Relaxed structures from a DFT study of cleavage through a sheet of Si on Cu sites in the (111) plane of Cu (Fm-3m); 4.52 Si per nm² or 1 per 4 primitive cells of the plane, neutral cell, cut between atomic planes 2.06 Å apart

They can include metastable forms, forms that only their symmetry keeps from distorting, and reference structures, such as a clean host or a free molecule. Many lattices were held, and may come from another functional. Learned potentials proposed many of the starting structures, and made any amorphous part.

A slab (27 Cu and 1 Si atoms), relaxed in r2SCAN with the first 4 atoms held:
28
Lattice="5.0534 0 0 2.5267 4.3764 0 0 0 24.9" pbc="T T F"
Cu 1.263 0.729 12.439
Cu 3.79 0.729 12.439
Cu 2.527 2.917 12.439
Cu 5.053 2.917 12.439
Cu 1.263 0.729 6.297
Cu 3.79 0.73 6.294
Cu 2.528 2.916 6.294
Cu 5.052 2.916 6.294
Cu 2.527 1.458 8.335
Cu 5.053 1.458 8.335
Cu 3.79 3.646 8.335
Cu 6.317 3.646 8.336
Cu 0.001 0 10.387
Cu 2.525 0 10.387
Cu 1.263 2.186 10.387
Cu 3.79 2.187 10.387
Cu 2.527 1.459 14.497
Cu 5.052 1.459 14.497
Cu 3.79 3.645 14.497
Cu 6.317 3.646 14.514
Cu 3.79 2.187 16.545
Cu 0.005 0.002 16.572
Cu 2.522 0.002 16.572
Cu 1.263 2.182 16.572
Si 1.263 0.729 18.637
Cu 3.79 0.729 18.649
Cu 2.527 2.916 18.649
Cu 5.053 2.916 18.649

A periodic cell of the crystal with a sheet of the guest (Cu27Si), relaxed in r2SCAN with its height free:
{"group": "R-3m", "cell": {"a": 5.053, "c": 43.389}, "sites": [["Cu", "6c", 0, 0, 0.143], ["Cu", "6c", 0, 0, 0.2847], ["Cu", "6c", 0, 0, 0.4284], ["Cu", "9e", 0, 0.5, 0], ["Cu", "18h", 0.0003, 0.5002, 0.1429], ["Cu", "18h", 0.0007, 0.5004, 0.5712], ["Cu", "18h", 0.001, 0.5005, 0.7142], ["Si", "3a", 0, 0, 0]]}
